Relaxed surfaces of AlGdNb2O6 (Ima2)

Miller indices refer to the conventional cell with roughly a = 5.7 Å, b = 16.1 Å, c = 5.1 Å. A slab's termination, or an adsorbate's site, needn't be the most stable one. Unless it was free, the lattice is the bulk crystal's, which may come from another functional.

A (010) slab (8 Al, 8 Gd, 16 Nb and 48 O atoms, net moment 0.9 μB), relaxed in r2SCAN with the first 34 atoms held:
80
Lattice="7.7169 0 0 0.8469 7.6702 0 0 0 31.3117" pbc="T T F"
Nb 5.565 0.249 12.671
Nb 2.759 1.228 12.73
Nb 4.899 3.146 12.73
Nb 2.13 4.084 12.671
Nb 7.04 5.063 12.73
Nb 1.465 6.981 12.73
Nb 7.706 2.167 12.788
Nb 4.271 6.002 12.788
O 6.029 1.845 13.975
O 3.286 2.793 14.003
O 0.492 3.798 13.975
O 2.594 5.681 13.975
O 7.568 6.628 14.003
O 4.774 7.633 13.975
O 1.094 0.933 14.191
O 5.376 4.768 14.191
Gd 4.726 1.185 15.656
Gd 1.291 5.02 15.656
Al 0.944 1.099 16.095
Al 5.226 4.935 16.095
O 6.862 1.26 16.674
O 0.982 2.905 16.674
O 3.427 5.096 16.674
O 5.264 6.741 16.674
O 2.699 0.988 16.751
O 5.145 3.178 16.751
O 6.981 4.823 16.751
O 1.71 7.013 16.751
Al 6.944 3.017 17.331
Al 3.509 6.852 17.331
Gd 3.009 3.103 17.769
Gd 7.291 6.938 17.769
O 7.093 2.85 19.234
O 3.658 6.685 19.234
Gd 5.349 4.797 7.772
Al 4.937 0.942 8.649
Al 1.509 4.784 8.649
O 5.107 2.79 8.717
O 3.354 4.754 8.74
O 7.372 4.817 8.717
O 5.611 6.776 8.74
O 6.622 0.68 8.898
O 3.256 1.215 8.887
O 1.585 3.081 8.898
O 1.423 6.485 8.887
Al 3.295 2.926 9.432
Al 7.435 6.633 9.432
Gd 7.302 2.617 9.709
Gd 3.385 6.99 9.761
O 3.292 2.849 11.289
O 7.512 6.628 11.289
O 1.122 0.901 11.422
O 6.073 1.887 11.466
O 0.446 3.759 11.466
O 5.396 4.745 11.52
O 2.636 5.713 11.465
O 4.737 7.595 11.465
O 5.012 0.841 19.347
O 1.602 4.699 19.347
O 4.333 3.753 19.449
O 6.499 5.693 19.449
O 2.228 1.856 19.457
O 0.898 7.577 19.457
Nb 1.715 0.24 20.641
Nb 6.602 1.215 20.623
Nb 1.056 3.159 20.623
Nb 5.963 4.112 20.69
Nb 3.197 5.041 20.681
Nb 5.343 6.963 20.681
Nb 3.891 2.161 20.752
Nb 8.13 5.958 20.752
O 3.67 6.672 21.839
O 5.028 0.889 21.904
O 4.342 3.779 21.919
O 1.552 4.688 21.904
O 6.472 5.687 21.919
O 2.184 1.85 22.026
O 7.125 2.814 21.961
O 0.91 7.62 22.026
Gd 0.514 1.58 23.267

A (010) slab (4 Al, 4 Gd, 8 Nb and 24 O atoms), relaxed in r2SCAN:
40
Lattice="5.1485 0 0 0 5.7483 0 0 0 31.389" pbc="T T F"
O 3.006 2.893 7.888
O 3.006 5.729 7.888
Al 2.789 1.437 8.638
Gd 4.326 4.311 8.651
O 2.74 1.437 10.398
O 0.125 2.903 10.401
O 0.125 5.719 10.401
O 2.784 4.311 10.498
Nb 1.012 1.437 11.651
Nb 1.021 4.311 11.718
Nb 3.593 2.88 11.763
Nb 3.593 5.742 11.763
O 0.173 0.012 12.953
O 2.769 1.437 13.028
O 0.173 2.862 12.953
O 2.687 4.311 13.182
Gd 4.967 1.437 14.641
Al 2.486 4.311 15.077
O 1.174 3.077 15.665
O 3.748 3.078 15.727
O 1.174 5.545 15.665
O 3.748 5.545 15.727
Al 5.061 4.311 16.315
Gd 2.393 1.437 16.75
O 0.112 4.311 18.209
O 2.745 0.012 18.439
O 0.193 1.437 18.364
O 2.745 2.862 18.439
Nb 1.017 2.88 19.629
Nb 1.017 5.742 19.629
Nb 3.584 1.437 19.741
Nb 3.594 4.311 19.673
O 0.208 4.311 20.893
O 0.164 1.437 20.994
O 2.698 2.903 20.991
O 2.698 5.719 20.991
Gd 1.749 4.311 22.74
Al 0.213 1.437 22.754
O 0.428 2.893 23.504
O 0.428 5.729 23.504

A (010) slab (4 Al, 4 Gd, 8 Nb and 24 O atoms, net moment 0.4 μB), relaxed in r2SCAN with the first 16 atoms held:
40
Lattice="5.1485 0 0 0 5.7483 0 0 0 29.8468" pbc="T T F"
Gd 4.845 1.437 12.077
Al 2.385 4.311 12.516
O 1.065 3.078 13.095
O 1.065 5.544 13.095
O 3.639 3.078 13.173
O 3.639 5.544 13.173
Al 4.96 4.311 13.752
Gd 2.271 1.437 14.191
O 0.035 4.311 15.656
O 0.112 1.437 15.844
O 2.648 0.026 15.872
O 2.648 2.848 15.872
Nb 0.926 0 17.117
Nb 0.926 2.874 17.117
Nb 3.527 4.311 17.058
Nb 3.527 1.437 17.176
O 0.115 0.024 7.991
O 2.77 1.437 8
O 0.115 2.85 7.991
O 2.684 4.311 8.077
Nb 1.089 1.437 9.091
Nb 3.58 2.907 9.189
Nb 0.958 4.311 9.185
Nb 3.58 5.715 9.189
O 0.161 0.039 10.408
O 0.161 2.835 10.408
O 2.817 1.437 10.502
O 2.641 4.311 10.639
O 2.648 2.895 18.373
O 0.116 4.311 18.391
O 2.648 5.728 18.373
O 0.03 1.437 18.589
Gd 2.225 4.311 20.023
Al 4.92 1.437 20.455
O 3.631 0.176 21.073
O 3.631 2.698 21.073
O 0.997 0.193 21.161
O 0.997 2.681 21.161
Al 2.339 1.437 21.706
Gd 4.831 4.311 22.197

A (141) slab (8 Al, 8 Gd, 16 Nb and 48 O atoms, net moment 2 μB), relaxed in r2SCAN with the first 32 atoms held:
80
Lattice="7.7169 0 0 3.0115 11.0584 0 0 0 25.8687" pbc="T T F"
O 5.084 10.599 11.002
Al 6.772 4.077 11.129
Gd 1.273 1.6 11.287
Gd 2.991 4.452 11.372
O 4.431 6.758 11.36
Nb 5.587 8.613 11.353
Al 5.055 1.857 11.653
O 10.007 9.923 11.745
O 6.854 2.385 11.939
Nb 2.817 7.92 11.989
O 1.688 6.121 12.062
O 3.3 2.252 12.189
O 7.264 9.245 12.408
O 6.623 5.332 12.569
Nb 7.728 7.199 12.654
O 4.482 8.768 13.215
O 5.137 1.111 13.374
O 3.79 4.815 13.418
Nb 4.958 6.59 13.37
O 1.583 0.866 13.516
O 9.366 7.939 13.764
Al 3.337 1.417 13.891
Gd 8.567 9.998 14.049
Gd 7.273 1.792 14.134
O 8.713 4.098 14.122
Nb 2.152 5.953 14.116
Al 4.631 10.255 14.416
O 6.572 7.263 14.507
O 6.431 10.784 14.701
O 5.97 3.461 14.824
Nb 7.099 5.26 14.752
O 10.593 10.65 14.951
O 5.065 1.819 7.828
O 8.494 3.012 7.798
O 2.861 10.381 7.782
O 4.425 6.305 8.021
Nb 0.932 1.077 8.057
O 8.745 6.169 8.129
Gd 4.774 3.947 8.487
Gd 6.556 7.06 8.534
O 7.755 9.675 8.528
Nb 6.012 0.375 8.569
Al 2.734 6.513 8.64
Al 8.573 4.452 8.86
O 2.761 4.754 9.168
O 5.173 8.824 9.249
O 2.467 1.567 9.349
O 6.722 4.845 9.266
Nb 6.143 10.712 9.303
O 7.549 0.855 9.753
O 2.392 7.952 9.804
Nb 3.427 9.845 9.857
O 4.904 0.448 10.437
O 8.546 3.859 10.645
O 7.21 7.477 10.599
Nb 8.382 9.283 10.57
O 5.048 3.487 10.681
O 3.852 6.6 15.181
O 3.199 2.682 15.297
Nb 4.306 4.545 15.399
O 8.707 6.147 15.966
O 4.725 9.398 16.103
O 8.105 2.099 16.162
Nb 1.512 3.923 16.163
O 8.718 9.524 16.259
O 5.906 5.278 16.569
Al 2.912 9.811 16.633
Nb 6.411 3.248 16.851
Al 8.668 7.775 16.873
Gd 6.726 10.329 16.906
O 5.247 1.454 16.963
Gd 4.879 7.311 17.003
O 3.195 4.534 17.189
Nb 3.674 2.572 17.419
O 2.671 8.107 17.358
O 7.004 8.104 17.512
O 3.431 10.993 17.874
Nb 1.133 1.704 18.037
O 8.028 3.589 18.051
O 2.754 1.954 19.048

A (011) slab (6 Al, 6 Gd, 12 Nb and 36 O atoms, net moment 0.4 μB), relaxed in r2SCAN with the first 24 atoms held:
60
Lattice="5.7483 0 0 -2.8741 8.3715 0 0 0 29.7668" pbc="T T F"
Gd 1.437 1.295 11.965
Nb -1.437 6.44 12.243
Nb 1.437 6.551 12.279
Al 4.311 2.853 12.589
O -1.437 4.595 13.388
O 1.437 4.751 13.518
O -0.204 1.842 13.58
O 3.078 1.842 13.58
O -1.437 7.174 14.301
O 1.437 7.376 14.286
Al 4.311 0.885 14.659
Nb 0 5.712 14.684
Nb 2.874 5.712 14.684
Gd 1.437 2.514 15.064
O 0.026 3.998 15.94
O 2.848 3.998 15.94
O -0.204 1.124 16.054
O 3.078 1.124 16.054
O -0.026 6.367 16.706
O 2.9 6.367 16.706
Gd -1.437 8.083 16.864
Nb -1.437 4.856 17.142
Nb 1.437 4.968 17.178
Al 4.311 1.27 17.488
Al -1.437 4.627 8.396
O -0.218 3.465 8.663
O 3.092 3.465 8.663
O -1.437 6.324 8.673
O 1.437 6.368 8.822
O 4.311 0.572 9.578
O 1.437 0.439 9.691
Al 4.311 2.395 9.784
Nb 0.017 7.389 9.845
Nb 2.857 7.389 9.845
Gd 1.437 4.078 9.993
O 0.031 5.627 11.025
O 2.843 5.627 11.025
O -0.2 2.733 11.159
O 3.074 2.733 11.159
O -0.017 7.936 11.865
O 2.891 7.936 11.865
O 4.311 3.033 18.314
O 1.437 3.186 18.44
O 3.09 0.279 18.472
O 5.532 0.279 18.472
O -1.437 5.573 19.223
O 1.437 5.761 19.195
Nb 0.004 4.141 19.597
Nb 2.871 4.141 19.597
Al 1.437 7.681 19.657
Gd 1.437 0.9 19.905
O 0.024 2.398 20.886
O 2.85 2.398 20.886
O 0.055 7.793 20.851
O 2.819 7.793 20.851
O -0.022 4.811 21.739
O 2.896 4.811 21.739
Gd -1.437 6.584 21.695
Nb 4.311 3.301 21.997
Nb 1.437 3.403 22.025

A (011) slab (6 Al, 6 Gd, 12 Nb and 36 O atoms, net moment 0.8 μB), relaxed in r2SCAN with the first 24 atoms held:
60
Lattice="5.7483 0 0 -2.8741 8.3715 0 0 0 29.7668" pbc="T T F"
Gd 1.437 1.295 11.965
Nb -1.437 6.44 12.243
Nb 1.437 6.551 12.279
Al 4.311 2.853 12.589
O -1.437 4.595 13.388
O 1.437 4.751 13.518
O -0.204 1.842 13.58
O 3.078 1.842 13.58
O -1.437 7.174 14.301
O 1.437 7.376 14.286
Al 4.311 0.885 14.659
Nb 0 5.712 14.684
Nb 2.874 5.712 14.684
Gd 1.437 2.514 15.064
O 0.026 3.998 15.94
O 2.848 3.998 15.94
O -0.204 1.124 16.054
O 3.078 1.124 16.054
O -0.026 6.367 16.706
O 2.9 6.367 16.706
Gd -1.437 8.083 16.864
Nb -1.437 4.856 17.142
Nb 1.437 4.968 17.178
Al 4.311 1.27 17.488
Al -1.437 4.627 8.395
O -0.218 3.465 8.662
O 3.092 3.465 8.662
O -1.437 6.324 8.672
O 1.437 6.369 8.82
O 4.311 0.573 9.577
O 1.437 0.439 9.69
Al 4.311 2.396 9.783
Nb 0.017 7.389 9.844
Nb 2.857 7.389 9.844
Gd 1.437 4.078 9.993
O 0.031 5.627 11.023
O 2.843 5.627 11.023
O -0.2 2.733 11.159
O 3.074 2.733 11.159
O -0.017 7.936 11.863
O 2.891 7.936 11.863
O 4.311 3.035 18.313
O 1.437 3.189 18.442
O 3.089 0.283 18.479
O 5.533 0.283 18.479
O -1.437 5.577 19.198
O 1.437 5.768 19.191
Nb 0.002 4.152 19.592
Nb 2.873 4.152 19.592
Al 1.437 7.678 19.665
Gd 1.437 0.899 19.918
O 0.023 2.41 20.893
O 2.851 2.41 20.893
O 0.05 7.783 20.861
O 2.824 7.783 20.861
O -0.027 4.835 21.732
O 2.901 4.835 21.732
Gd -1.437 6.615 21.772
Nb 4.311 3.323 21.998
Nb 1.437 3.426 22.026

A (121) slab (6 Al, 6 Gd, 12 Nb and 36 O atoms, net moment 2 μB), relaxed in r2SCAN with the first 20 atoms held:
60
Lattice="7.7169 0 0 -0.4235 8.841 0 0 0 25.1611" pbc="T T F"
O 5.278 3.915 11.146
O 1.702 0.843 11.368
Nb 3.664 5.215 11.38
O 0.394 6.604 11.364
O 5.864 0.655 11.58
Al 7.619 1.295 11.764
Gd 3.838 1.728 11.877
O 2.535 3.529 12.012
Nb 0.858 4.737 12.237
O 5.329 6.403 12.28
O 7.47 2.938 12.74
Gd 1.697 7.832 12.688
Al 5.478 8.191 12.956
Nb 5.805 4.383 13.108
O 2.496 5.788 13.061
O 7.278 8.782 13.062
O 3.723 8.734 13.341
O 4.637 2.712 13.708
Nb 2.999 4.011 14.016
O 7.419 5.377 13.978
O 4.958 7.775 7.59
O 0.7 5.655 7.704
O 5.205 2.666 8.08
Nb 7.065 7.013 8.132
O 1.827 2.401 8.197
Gd 7.458 3.475 8.304
O 5.92 5.283 8.528
Al 3.508 2.913 8.613
Nb 4.26 6.467 8.844
O 0.909 8.108 8.897
Gd 5.636 0.683 9.154
O 3.201 4.625 9.284
Al 1.631 1 9.481
Nb 1.534 6.084 9.606
O 3.525 1.407 9.654
O 7.605 1.617 9.829
O 5.932 7.472 9.81
O 0.335 4.382 10.209
O 3.127 7.055 10.512
Nb 6.424 5.661 10.583
O 1.86 2.307 14.65
Nb 0.225 3.577 14.846
O 4.718 4.912 14.833
O 1.853 7.933 14.925
O 5.462 7.937 14.922
Al 3.65 8.472 15.234
Gd 0.287 0.036 15.417
O 6.838 1.901 15.507
Nb 5.171 3.008 15.665
O 1.875 4.753 15.692
O 4.043 1.271 16.036
Al 1.78 6.544 16.123
Gd 5.596 6.19 16.408
Nb 2.533 2.749 16.54
O 3.471 7.074 16.525
O 6.754 4.165 16.576
O 0.094 6.936 16.61
O 4.105 3.683 17.22
O 1.17 1.264 17.27
Nb 0.07 2.76 17.589
